Relaxed surfaces of NaSbTeO6 (P-31c)

Miller indices refer to the conventional cell with roughly a = 5.2 Å, c = 10.3 Å. A slab's termination, or an adsorbate's site, needn't be the most stable one. Unless it was free, the lattice is the bulk crystal's, which may come from another functional.

A (0001) slab (4 Na, 24 O, 4 Sb and 4 Te atoms), relaxed in r2SCAN:
36
Lattice="5.2194 0 0 0 9.0403 0 0 0 25.0696" pbc="T T F"
Na 0.017 9.033 7.825
O 2.004 0.027 8.87
O 4.198 1.68 8.885
O 1.632 2.739 8.855
O 4.588 4.564 8.888
O 1.57 6.263 8.869
O 4.257 7.327 8.899
Te 2.601 1.517 9.978
Sb 0.005 3.029 9.961
Te 0.007 6.016 9.966
Sb 2.603 7.517 10.001
O 3.553 2.815 11.046
O 3.259 0.044 11.055
O 0.997 1.665 11.057
O 0.679 4.558 11.061
O 3.627 6.184 11.062
O 0.929 7.335 11.071
Na 5.211 0.005 12.544
Na 2.618 4.515 12.525
O 4.276 1.705 14.023
O 1.613 2.855 14.013
O 4.57 4.477 14.014
O 1.681 6.226 13.998
O 4.202 7.376 14.007
O 1.931 9.002 14.008
Sb 2.605 1.491 15.109
Te 0.009 3.003 15.092
Sb 0.007 6.043 15.069
Te 2.603 7.544 15.103
O 0.978 1.781 16.214
O 3.631 2.84 16.184
O 0.605 4.494 16.2
O 3.572 6.234 16.171
O 1.04 7.297 16.201
O 3.241 8.997 16.182
Na 2.592 4.527 17.245

A (10-12) slab (8 Na, 48 O, 8 Sb and 8 Te atoms), relaxed in r2SCAN:
72
Lattice="5.2194 0 0 0 13.6668 0 0 0 27.3033" pbc="T T F"
O 2.705 6.376 7.146
O 0.475 13.386 7.428
O 4.017 3.891 7.467
O 1.619 10.669 7.538
O 1.5 3.231 8.098
Te 2.489 4.893 8.117
O 4.249 10.05 8.221
Sb 0.058 11.785 8.194
Na 2.391 0.789 8.419
Na 0.118 7.809 8.536
O 0.833 5.515 8.945
O 3.498 12.334 8.971
Sb 5.076 3.795 9.121
Te 2.631 10.622 9.149
O 4.466 1.946 9.546
O 2.061 8.786 9.506
O 3.432 4.793 9.776
O 1.042 11.492 9.887
O 1.539 0.854 10.756
O 4.358 7.641 10.823
O 3.346 10.411 10.947
O 0.594 3.549 10.961
Te 5.159 1.769 11.355
Sb 2.688 8.589 11.388
O 4.226 0.095 11.635
O 1.679 6.887 11.692
Na 2.583 4.676 12.025
Na 5.205 11.489 12.021
O 3.565 2.473 12.206
O 1.021 9.261 12.263
Sb 2.553 0.772 12.486
Te 0.075 7.59 12.522
O 4.635 5.813 12.928
O 0.894 1.736 13.042
O 1.89 12.619 12.954
O 3.698 8.52 13.108
O 4.131 11.551 14.195
O 1.715 4.668 14.261
O 0.72 7.451 14.349
O 3.194 0.591 14.375
Sb 0.057 5.631 14.818
Te 2.534 12.481 14.781
O 1.589 10.81 15.04
O 4.265 3.931 15.097
Na 0.027 1.727 15.278
Na 2.624 8.582 15.282
O 0.93 13.184 15.612
O 3.604 6.309 15.669
Te 2.67 4.635 15.949
Sb 5.141 11.482 15.915
O 2.016 2.855 16.342
O 4.483 9.659 16.356
O 1.071 5.549 16.547
O 3.471 12.429 16.48
O 1.567 8.579 17.416
O 4.397 1.611 17.527
O 3.363 4.458 17.757
O 0.549 11.284 17.798
Sb 2.753 2.609 18.182
Te 5.198 9.449 18.155
O 4.331 7.736 18.332
O 1.777 0.889 18.358
Na 2.492 12.262 18.767
Na 0.219 5.615 18.884
Sb 2.552 8.286 19.11
O 3.58 10.021 19.082
Te 0.121 1.511 19.187
O 1.11 3.172 19.205
O 3.812 2.513 19.837
O 0.991 9.401 19.766
O 2.135 6.685 19.876
O 5.124 0.028 20.157

A (10-10) slab (6 Na, 36 O, 6 Sb and 6 Te atoms), relaxed in r2SCAN:
54
Lattice="5.2194 0 0 0 10.2496 0 0 0 28.4571" pbc="T T F"
O 0.047 8.264 7.221
O 4.903 1.625 7.35
Na 3.1 0.208 7.465
Sb 0.061 2.331 8.992
Te 5.149 7.866 8.957
O 1.477 6.716 9.121
O 1.835 1.389 9.188
O 3.704 3.569 9.221
O 3.515 8.914 9.192
O 4.167 6.639 10.073
O 1.084 3.591 10.16
O 0.873 8.91 10.255
O 4.287 1.403 10.433
Sb 2.521 7.745 10.439
Te 2.697 2.54 10.471
O 1.954 1.49 11.941
Na 5.206 5.097 11.85
O 3.257 3.655 11.96
O 1.901 6.628 11.97
O 3.236 8.769 11.999
Na 5.202 0.01 12.067
Sb 2.578 2.561 13.49
Te 2.579 7.685 13.459
O 4.178 6.604 13.612
O 0.981 8.769 13.628
O 4.24 1.469 13.716
O 0.909 3.639 13.686
O 1.631 6.594 14.742
O 1.569 1.479 14.845
O 3.59 3.644 14.83
O 3.519 8.764 14.771
Te 5.189 2.56 14.998
Sb 5.188 7.686 14.967
Na 2.592 5.135 16.39
O 4.511 1.503 16.487
O 0.626 3.645 16.459
O 4.563 6.615 16.516
O 0.648 8.779 16.497
Na 2.596 10.222 16.607
Sb 5.131 2.62 18.018
O 1.677 6.528 18.024
Te 0.087 7.665 17.986
O 3.483 3.785 18.202
O 3.694 8.715 18.297
O 1.557 1.514 18.384
O 1.094 8.694 19.236
O 4.087 1.591 19.336
O 0.905 3.789 19.265
O 4.445 6.513 19.269
Te 2.539 2.741 19.5
Sb 2.671 7.456 19.465
Na 0.49 5.333 20.992
O 2.293 6.75 21.107
O 2.656 3.14 21.236

A (10-13) slab (8 Na, 48 O, 8 Sb and 8 Te atoms), relaxed in r2SCAN with the first 27 atoms held:
72
Lattice="5.2194 0 0 2.6097 16.9982 0 0 0 26.7495" pbc="T T F"
O 4.209 2.647 11.475
O 4.564 10.709 11.806
Te 5.219 12.533 11.785
O 6.163 14.225 11.864
Na 5.219 16.482 12.012
O 1.666 1.741 12.16
Te 2.61 3.433 12.239
O 3.265 5.258 12.218
O 3.62 13.32 12.549
O 1.666 9.313 12.861
Sb 5.219 2.231 13.148
O 4.564 0.345 13.215
O 1.01 3.954 13.204
Na 5.219 6.18 13.375
O 4.209 8.407 13.546
O 5.875 12.015 13.535
Sb 5.219 10.129 13.602
O 3.554 3.048 13.888
O 4.209 16.039 14.201
O 1.954 7.103 14.531
Te 2.61 8.927 14.51
O 3.554 10.619 14.59
Na 2.61 12.876 14.738
O 0.655 1.652 14.944
O 6.885 15.134 14.885
Te 2.61 16.825 14.965
O 6.23 9.714 15.274
O 6.789 16.557 7.504
O 3.067 2.266 7.908
O 4.196 15.853 8.027
Na 5.206 13.809 8.232
Sb 2.629 0.561 8.365
O 1.508 6.272 8.826
O 5.402 8.758 8.935
O 7.259 14.329 9.048
Te 2.589 16.212 9.081
O 0.849 0.924 9.236
Na 5.012 3.123 9.25
O 4.201 5.499 9.323
Te 5.192 7.126 9.639
O 6.213 16.904 9.957
O 4.266 12.919 10.123
O 1.941 3.974 10.479
Sb 2.558 5.857 10.451
O 3.54 7.581 10.575
Na 2.637 9.769 10.801
O 6.81 12.037 10.76
O 3.308 15.625 10.78
Sb 2.614 13.759 10.902
O 6.135 6.749 11.252
O 4.322 5.658 15.461
O 3.611 0.355 15.902
O 4.516 13.74 15.892
Sb 5.204 15.603 15.919
O 1.708 4.782 16.126
Na 2.518 2.434 16.233
O 3.304 8.385 16.231
Sb 2.679 6.504 16.313
O 3.575 16.529 16.593
O 6.804 12.422 16.715
Te 5.266 5.218 17.064
O 4.341 11.423 17.346
O 6.253 6.844 17.415
Te 5.217 13.131 17.639
O 5.019 3.556 17.67
O 5.803 14.977 17.68
Na 5.385 9.345 17.758
O 3.741 6.068 17.906
Sb 2.586 11.786 18.302
O 2.235 10.027 18.682
O 3.625 13.426 18.694
O 6.21 12.629 19.182

A (11-24) slab (12 Na, 72 O, 12 Sb and 12 Te atoms), relaxed in r2SCAN:
108
Lattice="9.0403 0 0 0 14.6295 0 0 0 24.5898" pbc="T T F"
O 4.469 6.255 7.111
O 4.571 13.57 7.111
O 7.11 3.838 7.327
O 1.847 4.039 7.281
O 1.93 11.152 7.327
O 7.193 11.353 7.281
O 1.886 6.862 7.631
O 7.169 6.85 7.646
O 1.872 14.165 7.646
O 7.155 14.176 7.631
Na 4.619 1.774 7.889
Sb 6.032 5.202 7.867
Te 2.979 5.28 7.897
Na 4.421 9.089 7.889
Sb 3.008 12.517 7.867
Te 6.062 12.595 7.897
O 4.424 4.066 8.313
O 4.616 11.38 8.313
Na 8.989 3.523 8.719
Na 0.052 10.837 8.719
O 0.094 1.179 9.14
O 8.946 8.494 9.14
O 2.88 1.383 9.436
O 6.161 8.698 9.436
O 6.228 1.432 9.503
Sb 1.454 7.289 9.523
Te 7.472 7.272 9.496
O 2.813 8.747 9.503
Te 1.569 14.586 9.496
Sb 7.586 14.604 9.523
O 2.783 5.758 9.729
O 6.18 5.817 9.737
O 8.955 6.038 9.747
O 2.86 13.132 9.737
O 6.257 13.072 9.729
O 0.085 13.352 9.747
O 4.597 3.013 11.109
O 4.443 10.328 11.109
O 1.749 3.292 11.294
O 7.338 3.251 11.257
O 1.703 10.566 11.257
O 7.292 10.607 11.294
O 1.683 0.33 11.396
Sb 3.054 1.786 11.401
Te 6.071 1.797 11.412
O 7.357 7.644 11.396
Te 2.97 9.111 11.412
Sb 5.986 9.101 11.401
O 7.402 0.379 11.465
Na 4.534 5.437 11.454
O 1.638 7.694 11.465
Na 4.506 12.752 11.454
O 4.605 0.552 11.691
O 4.435 7.867 11.691
O 0.085 4.901 12.899
O 8.956 12.215 12.899
Na 0.014 0.016 13.136
O 2.882 5.073 13.125
Na 9.026 7.331 13.136
O 6.158 12.388 13.125
Te 1.551 3.656 13.177
Sb 7.575 3.666 13.189
O 6.203 5.123 13.194
Sb 1.466 10.981 13.189
Te 7.49 10.971 13.177
O 2.837 12.438 13.194
O 2.818 2.201 13.333
O 6.269 2.16 13.295
O 2.772 9.475 13.295
O 6.223 9.516 13.333
O 0.077 2.44 13.481
O 8.963 9.754 13.481
O 4.605 6.73 14.843
O 4.435 14.045 14.843
O 7.38 6.95 14.852
O 1.737 7.01 14.861
O 1.66 14.265 14.852
O 7.303 14.324 14.861
O 1.707 4.02 15.087
Sb 3.066 5.478 15.067
Te 6.089 5.496 15.094
O 7.333 11.335 15.087
Te 2.951 12.81 15.094
Sb 5.975 12.793 15.067
O 7.4 4.07 15.154
O 1.641 11.385 15.154
O 4.614 4.274 15.45
O 4.426 11.589 15.45
Na 4.468 1.93 15.871
Na 4.572 9.245 15.871
O 8.944 1.387 16.277
O 0.096 8.702 16.277
Te 7.499 0.173 16.693
Sb 1.512 0.25 16.722
Na 0.099 3.678 16.701
Te 1.541 7.487 16.693
Sb 7.529 7.565 16.722
Na 8.941 10.993 16.701
O 6.392 5.917 16.944
O 2.649 13.232 16.944
O 2.635 5.906 16.958
O 6.406 13.221 16.958
O 6.367 1.414 17.309
O 2.59 1.615 17.263
O 2.673 8.729 17.309
O 6.451 8.93 17.263
O 0.051 6.512 17.479
O 8.989 13.827 17.479

A (21-32) slab (14 Na, 84 O, 14 Sb and 14 Te atoms), relaxed in r2SCAN:
126
Lattice="11.502 0 0 -4.7369 12.9714 0 0 0 26.7625" pbc="T T F"
O 2.839 0 7.378
O 6.373 6.515 7.355
O 8.788 1.591 7.94
O 0.759 8.178 8.012
O 9.478 5.077 8.282
O 1.4 11.532 8.33
Te 7.699 5.925 8.406
Sb -0.485 12.421 8.386
O 7.192 4.082 8.502
O -0.851 10.46 8.53
Na 1.268 1.346 8.569
O 8.639 7.628 8.605
Na 4.616 7.827 8.647
O 5.23 1.2 8.674
O 2.097 4.777 8.663
O 5.544 11.288 8.665
Sb 8.953 3.182 8.803
Te 0.886 9.74 8.878
Na 3.545 12.651 9.107
Na 0.242 6.09 9.15
O 2.732 9.423 9.531
O -0.653 2.879 9.551
O 6.247 8.939 9.93
O 2.89 2.317 9.965
Sb 3.292 4.294 9.954
Te 6.692 10.839 9.967
O 4.132 6.149 10.239
O 7.266 6.256 10.234
O -3.061 10.104 10.242
O -4.022 12.617 10.186
O 5.07 3.503 10.336
O -0.798 12.74 10.313
Sb 8.016 8.128 10.412
Te 4.624 1.597 10.451
O 0.524 9.729 10.747
O 8.65 3.291 10.751
O 6.334 1.154 11.216
O -1.763 7.656 11.247
O 9.876 0.91 11.419
Te 10.402 2.784 11.431
O 1.827 7.296 11.458
Sb 2.331 9.227 11.487
O -0.453 4.572 11.733
O 6.069 11.162 11.728
Na 6.893 4.54 11.831
O 2.749 4.7 11.811
O 2.96 11.071 11.841
Na -1.198 11.082 11.874
Sb 0.065 0.068 12.025
O 0.604 1.986 11.953
Te 3.494 6.492 12.021
O 4.063 8.355 11.986
O 4.113 1.637 12.331
O 7.519 8.166 12.348
O 5.171 5.905 12.809
O -2.979 12.394 12.866
O 8.674 5.721 13.078
Te -2.295 7.581 13.116
O 0.603 12.096 13.132
Sb 5.837 1.064 13.154
O 9.751 3.012 13.248
O 1.653 9.512 13.343
Na 2.368 2.965 13.381
O -1.653 9.39 13.42
Na 5.751 9.451 13.381
O 6.488 2.919 13.515
Sb -1.1 4.866 13.608
O -0.603 6.805 13.631
Te 2.295 11.32 13.647
O 7.565 0.21 13.684
O 2.979 6.508 13.896
O 11.068 0.025 13.954
O 0.624 4.293 14.432
O 3.983 10.736 14.415
Sb 4.672 5.862 14.738
Te -3.494 12.409 14.742
O 4.133 3.944 14.809
O 7.439 10.546 14.776
Na 9.346 1.39 14.932
Na 1.198 7.819 14.888
O 8.542 7.83 14.921
O 1.987 1.23 14.952
O 5.19 1.358 15.03
O 5.433 7.739 15.034
Te 5.837 3.147 15.331
O 6.363 5.02 15.343
Sb -2.331 9.675 15.276
O -1.827 11.605 15.304
O -1.597 4.777 15.547
O 1.763 11.246 15.516
O 7.589 2.639 16.012
O -0.524 9.173 16.015
Te 0.113 4.333 16.311
O -0.333 2.428 16.426
O 0.798 6.162 16.45
Sb 3.486 10.773 16.35
O 3.061 8.798 16.521
O 4.236 12.646 16.528
O -4.132 12.752 16.524
O 4.022 6.284 16.577
Sb 1.445 1.637 16.808
O 1.847 3.613 16.798
Te 4.81 8.063 16.795
O 5.255 9.962 16.833
O 5.39 3.052 17.211
O -2.732 9.479 17.231
Na -0.242 12.812 17.612
Na 7.957 6.251 17.655
Te -0.886 9.162 17.885
Sb 7.286 2.749 17.96
O 2.64 1.153 18.099
O -0.493 4.73 18.088
O 5.958 7.613 18.097
Na 6.886 11.074 18.115
Na 3.469 4.584 18.194
O 0.851 8.441 18.232
O 2.863 11.274 18.158
O 9.047 1.848 18.261
Te 8.54 0.006 18.357
Sb 0.485 6.481 18.376
O -1.4 7.37 18.433
O 6.761 0.854 18.481
O 7.451 4.34 18.823
O -0.759 10.723 18.75
O 1.898 5.93 19.385
O 5.129 12.386 19.408

A (2-1-12) slab (10 Na, 60 O, 10 Sb and 10 Te atoms), relaxed in r2SCAN:
90
Lattice="9.0403 0 0 0 11.502 0 0 0 26.9062" pbc="T T F"
Na 9.014 11.252 6.531
O 1.985 0.141 7.188
O 6.978 0.083 7.269
O 6.587 6.563 7.609
O 2.543 6.702 7.601
O 9.012 5.061 7.821
O 4.553 10.235 7.771
Sb 2.982 11.153 8.63
Te 6.001 11.109 8.693
Sb 1.537 5.818 8.831
Te 7.555 5.755 8.877
Na 4.492 7.566 8.85
O 4.548 0.653 9.418
O 7.298 4.02 9.682
O 2.766 9.545 9.74
O 6.305 9.501 9.657
O 1.725 4.05 9.757
O 9.004 6.584 9.845
O 7.212 0.338 10.04
O 0.054 9.548 10.032
O 1.758 0.345 10.092
Na 0.036 2.19 10.087
O 4.465 3.91 10.077
O 2.822 6.259 10.343
O 6.287 6.267 10.278
Te 1.524 10.199 11.099
Sb 7.557 10.171 11.112
Te 3.004 4.546 11.161
Sb 5.995 4.532 11.167
O 2.804 2.812 12.026
O 6.237 2.775 12.099
O 1.654 8.546 12.097
O 0.052 10.945 12.138
Na 4.509 1.037 12.246
O 7.363 8.493 12.165
O 4.466 5.124 12.303
Na 0.007 6.781 12.348
O 8.99 2.648 12.368
O 4.568 8.323 12.409
O 6.178 10.71 12.435
O 2.849 10.751 12.391
O 1.677 5.029 12.499
O 7.375 4.993 12.542
Sb 1.497 3.297 13.453
Te 7.524 3.297 13.453
Sb 3.038 9.048 13.453
Te 6.014 9.048 13.453
O 1.677 1.566 14.407
O 7.375 1.602 14.364
O 8.99 3.947 14.538
O 2.849 7.345 14.515
O 6.178 7.387 14.471
O 4.568 9.774 14.498
O 4.466 1.471 14.603
Na 0.007 11.316 14.558
Na 4.509 5.558 14.66
O 7.363 9.603 14.741
O 6.237 3.82 14.807
O 0.052 7.152 14.768
O 1.654 9.551 14.809
O 2.804 3.783 14.88
Te 3.004 2.049 15.745
Sb 5.995 2.063 15.74
Te 1.524 7.897 15.807
Sb 7.557 7.926 15.794
O 2.822 0.336 16.563
O 6.287 0.328 16.628
O 4.465 2.685 16.829
Na 0.036 4.405 16.82
O 1.758 6.25 16.814
O 7.212 6.257 16.866
O 0.054 8.549 16.874
O 9.004 0.011 17.061
O 1.725 2.545 17.149
O 7.298 2.575 17.224
O 2.766 8.552 17.166
O 6.305 8.596 17.249
O 4.548 5.942 17.489
Te 7.555 0.84 18.029
Sb 1.537 0.777 18.075
Na 4.492 10.531 18.056
Te 6.001 6.987 18.213
Sb 2.982 6.943 18.276
O 9.012 1.534 19.085
O 4.553 7.862 19.135
O 6.587 0.031 19.297
O 2.543 11.395 19.305
O 6.978 6.512 19.637
O 1.985 6.454 19.718
Na 9.014 6.844 20.375

A (21-34) slab (16 Na, 96 O, 16 Sb and 16 Te atoms), relaxed in r2SCAN with the first 54 atoms held:
144
Lattice="13.8092 0 0 -5.9182 12.3189 0 0 0 26.1917" pbc="T T F"
O -0.332 2.299 11.035
O 3.538 8.451 11.023
O 2.443 2.432 11.235
Te 0.986 3.712 11.201
O 6.439 8.56 11.187
Sb 4.932 9.871 11.201
O 2.086 5.264 11.575
O 6.057 11.463 11.636
Na 8.877 0.948 11.674
O 5.78 2.751 11.713
Na -0.986 7.107 11.674
O -4.059 8.951 11.773
Sb 6.905 4.343 12.148
Te -2.959 10.503 12.148
O -4.416 11.782 12.114
O 5.398 5.655 12.162
O 8.298 5.764 12.326
O -1.641 11.915 12.314
O -1.393 9.398 12.445
O 8.546 3.247 12.457
Te 9.864 4.659 12.622
O 1.507 9.507 12.608
Sb 0 10.819 12.622
O 11.32 3.38 12.657
O -2.846 6.211 12.997
O 7.043 0.092 13.057
Na 3.945 1.895 13.096
O 0.848 3.699 13.135
Na 7.891 8.055 13.096
O 4.818 9.898 13.195
O 10.38 0.411 13.535
Sb 1.973 5.291 13.57
O 0.466 6.603 13.583
Te 5.918 11.451 13.57
O 13.155 0.544 13.735
O 3.366 6.712 13.747
O 3.614 4.195 13.878
O 7.484 10.346 13.866
Te 4.932 5.607 14.044
O -3.425 10.455 14.03
Sb -4.932 11.766 14.044
O 6.389 4.328 14.078
O 6.032 7.159 14.418
O 2.111 1.04 14.479
Na -0.986 2.843 14.517
Na 2.959 9.003 14.517
O 9.725 4.646 14.556
O -0.114 10.846 14.616
Te 6.905 0.079 14.991
O 5.448 1.359 14.957
Sb -2.959 6.239 14.991
O 9.343 7.55 15.005
O 8.223 1.492 15.156
O -1.566 7.659 15.169
O -2.757 6.257 7.013
O 0.928 12.25 7.2
O 9.353 2.595 7.705
O -0.496 8.77 7.71
O 12.274 0.787 7.83
Na -0.12 4.238 7.767
O 2.428 6.663 7.908
O -3.221 8.917 7.9
Sb 7.86 1.2 8.014
O 6.563 2.762 7.951
Te -1.92 7.482 8.012
O 2.046 1.111 8.357
O -0.389 6.386 8.433
O 6.098 7.302 8.385
O 9.544 0.208 8.458
Te 10.831 1.616 8.49
Sb 1.096 7.758 8.492
O 11.782 3.341 8.75
Na -0.729 11.365 8.654
O 2.017 9.51 8.809
Na 8.831 5.213 8.856
O 8.253 9.963 9.224
Sb 2.962 2.34 9.346
O 1.481 3.768 9.333
O 4.346 3.778 9.323
Te 6.9 8.582 9.348
O 5.529 9.936 9.292
Na 0.183 0.093 9.442
O 4.673 1.299 9.621
Na 4.055 6.206 9.558
O 8.525 7.503 9.626
Te 5.959 2.732 9.768
Sb -3.901 8.916 9.764
O 7.427 1.457 9.933
O -2.431 7.527 9.856
O 6.996 4.336 10.146
O -2.818 10.517 10.2
O 10.732 1.736 10.392
O 0.86 7.96 10.442
Sb 11.831 3.387 10.743
O 10.31 4.683 10.731
Te 1.968 9.553 10.728
O 0.498 10.821 10.687
O -0.594 4.808 10.887
O 3.279 10.961 10.911
O 2.566 11.295 15.246
O -1.305 5.163 15.337
Sb 9.856 0.39 15.455
O 1.474 5.298 15.51
Te 0.023 6.577 15.463
O 5.47 11.424 15.459
O 1.114 8.165 15.738
O 10.973 2.063 15.792
O 4.777 5.592 15.987
O -5.026 11.77 16.05
Na -1.783 10.059 16.238
O 0.468 2.313 16.268
O 4.396 8.586 16.282
Te 1.951 1.037 16.425
Sb 5.849 7.198 16.419
O 7.25 8.607 16.539
O 3.221 2.467 16.579
Na 7.685 3.621 16.811
O 0.471 12.311 16.839
Sb 4.958 1.421 16.86
O 7.513 6.128 16.949
O 10.269 6.17 16.901
Te 8.837 7.515 16.852
O -2.368 12.31 16.853
O 9.934 0.45 17.441
O -0.021 6.633 17.386
Na 6.752 10.902 17.449
Na 2.778 4.682 17.514
Te 10.853 2.134 17.691
Sb 0.917 8.455 17.688
O 2.383 9.806 17.695
O 5.783 2.743 17.806
O -1.646 3.557 17.758
O 9.587 8.608 18.043
Te 3.906 8.722 18.127
Sb 0.044 2.54 18.179
O -0.584 9.348 18.185
O 1.366 1.033 18.261
O 5.157 7.224 18.268
O 9.504 3.107 18.355
Na -1.836 5.721 18.42
O 12.358 1.181 18.478
O 2.47 7.437 18.509
O 0.923 3.916 18.992
O 4.911 9.928 18.982

A (11-22) slab (10 Na, 60 O, 10 Sb and 10 Te atoms), relaxed in r2SCAN:
90
Lattice="9.0403 0 0 0 11.502 0 0 0 26.4477" pbc="T T F"
O 1.803 1.148 7.633
O 7.231 1.235 7.668
O 2.571 6.699 7.692
O 6.375 6.887 7.713
Na 0.064 4.55 7.84
O 4.579 3.321 8.246
O 8.98 9.062 8.204
Sb 3.022 2.046 8.639
Sb 1.513 7.841 8.642
Na 0.054 0.032 8.678
O 4.615 0.853 8.706
Te 6.053 2.119 8.683
O 8.94 6.63 8.717
Te 7.485 7.899 8.69
Na 4.447 5.899 8.839
O 7.214 3.692 8.95
O 6.386 9.468 8.937
O 1.854 3.696 8.989
O 2.639 9.465 8.97
O 2.863 2.037 10.606
O 6.259 1.996 10.57
O 1.655 7.8 10.607
O 7.294 7.756 10.575
O 0.089 2.232 10.721
O 4.427 8.012 10.682
Te 1.575 3.476 10.892
Sb 7.586 3.485 10.913
O 0.096 4.744 10.94
Te 2.942 9.26 10.868
Sb 5.965 9.277 10.88
O 4.414 10.522 10.974
O 2.866 4.86 11.248
O 1.649 10.637 11.248
O 6.241 4.886 11.311
O 7.309 10.67 11.314
Na 4.498 1.157 12.146
Na 0.009 6.943 12.109
O 1.701 3.235 12.809
O 2.81 8.99 12.787
O 7.391 3.264 12.879
O 6.163 9.02 12.851
O 4.604 3.386 13.121
O 8.949 9.141 13.105
Sb 3.062 4.652 13.224
Te 6.066 4.652 13.224
Sb 1.454 10.403 13.224
Te 7.483 10.403 13.224
O 8.949 0.163 13.343
O 4.604 5.917 13.327
O 6.163 0.284 13.597
O 7.391 6.04 13.568
O 1.701 6.069 13.639
O 2.81 0.314 13.661
Na 0.009 2.361 14.339
Na 4.498 8.147 14.301
O 6.241 4.417 15.137
O 7.309 10.135 15.133
O 2.866 4.444 15.2
O 1.649 10.169 15.2
O 0.096 4.56 15.508
Sb 7.586 5.819 15.535
O 4.414 10.284 15.474
Te 2.942 0.043 15.58
Sb 5.965 0.027 15.568
Te 1.575 5.828 15.555
O 0.089 7.072 15.727
O 4.427 1.292 15.766
O 1.655 1.504 15.841
O 2.863 7.266 15.841
O 7.294 1.547 15.873
O 6.259 7.308 15.877
O 1.854 5.608 17.458
O 7.214 5.612 17.498
O 2.639 11.34 17.478
O 6.386 11.338 17.511
Na 4.447 3.405 17.609
O 8.94 2.674 17.73
O 4.615 8.45 17.742
Te 7.485 1.405 17.758
Sb 1.513 1.463 17.806
Te 6.053 7.185 17.764
Sb 3.022 7.257 17.809
Na 0.054 9.272 17.769
O 8.98 0.242 18.243
O 4.579 5.983 18.201
Na 0.064 4.753 18.608
O 6.375 2.417 18.734
O 2.571 2.605 18.755
O 7.231 8.068 18.78
O 1.803 8.156 18.815

A (11-20) slab (8 Na, 48 O, 8 Sb and 8 Te atoms), relaxed in r2SCAN with the first 28 atoms held:
72
Lattice="9.0403 0 0 0 10.2496 0 0 0 24.6699" pbc="T T F"
O 0.038 1.479 10.375
O 9.002 6.604 10.375
Na 4.52 0 11.03
Te 1.507 2.562 11.03
Sb 7.534 2.562 11.03
Na 4.52 5.125 11.03
Sb 1.507 7.687 11.03
Te 7.534 7.687 11.03
O 0.038 3.646 11.685
O 9.002 8.771 11.685
O 2.808 3.646 11.974
O 6.193 3.646 12.04
O 2.847 8.771 12.04
O 6.232 8.771 11.974
O 1.673 1.479 12.629
O 7.367 6.604 12.629
O 7.329 1.479 12.696
O 1.712 6.604 12.696
O 4.559 1.479 12.984
O 4.482 6.604 12.984
Na 0 0 13.64
Sb 3.013 2.562 13.64
Te 6.027 2.562 13.64
Na 0 5.125 13.64
Te 3.013 7.687 13.64
Sb 6.027 7.687 13.64
O 4.559 3.646 14.295
O 4.482 8.771 14.295
O 1.729 1.599 7.191
O 7.194 1.683 7.233
O 7.312 6.724 7.191
O 1.847 6.808 7.233
O 4.548 1.038 7.977
O 4.493 6.163 7.977
Na 9.034 0.343 8.089
Na 0.007 5.468 8.089
Sb 2.956 2.179 8.4
Sb 6.084 7.304 8.4
Te 5.996 2.199 8.457
Te 3.045 7.324 8.457
O 4.521 3.456 8.617
O 4.519 8.581 8.617
O 7.159 3.534 9.336
O 1.881 8.659 9.336
O 1.768 3.541 9.392
O 7.272 8.666 9.392
O 6.218 1.321 10.133
O 2.823 6.446 10.133
O 2.805 1.37 10.193
O 6.235 6.495 10.193
O 1.697 3.804 14.537
O 7.325 3.755 14.477
O 1.715 8.88 14.477
O 7.343 8.928 14.537
O 2.639 1.59 15.334
O 6.288 1.584 15.278
O 2.752 6.708 15.278
O 6.401 6.715 15.334
O 0.001 1.669 16.053
O 9.039 6.794 16.053
Te 1.476 2.925 16.213
Te 7.565 8.05 16.213
Sb 7.476 2.946 16.27
Sb 1.564 8.071 16.27
Na 4.514 4.782 16.581
Na 4.527 9.906 16.581
O 0.027 4.087 16.693
O 9.013 9.212 16.693
O 2.673 3.441 17.437
O 6.367 8.566 17.437
O 6.249 3.525 17.479
O 2.792 8.65 17.479
